Relaxed crystal structures

VO (P-6m2), relaxed in r2SCAN+U:
{"group": "P-6m2", "cell": {"a": 2.985, "c": 20.855}, "sites": [["V", "2i", "2/3", "1/3", 0.0624], ["V", "2h", "1/3", "2/3", 0.1865], ["V", "2h", "1/3", "2/3", 0.3117], ["V", "2h", "1/3", "2/3", 0.4372], ["O", "1c", "1/3", "2/3", 0], ["O", "2g", 0, 0, 0.1244], ["O", "2i", "2/3", "1/3", 0.249], ["O", "2g", 0, 0, 0.3744], ["O", "1f", "2/3", "1/3", 0.5]]}

VO (Amm2), relaxed in r2SCAN:
{"group": "Amm2", "cell": {"a": 15.619, "b": 3.081, "c": 4.857}, "sites": [["V", "4c", 0.0828, 0, 0], ["V", "4c", 0.2479, 0, 0.2975], ["V", "4c", 0.413, 0, 0.2987], ["O", "2a", 0, 0, 0.3494], ["O", "2b", 0.5, 0, 0.6397], ["O", "4c", 0.1654, 0, 0.6486], ["O", "4c", 0.3307, 0, 0.9473]]}

VO (Amm2), relaxed in r2SCAN+U:
{"group": "Amm2", "cell": {"a": 20.855, "b": 2.944, "c": 5.241}, "sites": [["V", "4c", 0.0624, 0, 0], ["V", "4c", 0.1865, 0, 0.3362], ["V", "4c", 0.3117, 0, 0.3368], ["V", "4c", 0.4372, 0, 0.3368], ["O", "2a", 0, 0, 0.3279], ["O", "4c", 0.1244, 0, 0.6681], ["O", "4c", 0.249, 0, 1.0082], ["O", "4c", 0.3744, 0, 0.6655], ["O", "2b", 0.5, 0, 1.0082]]}
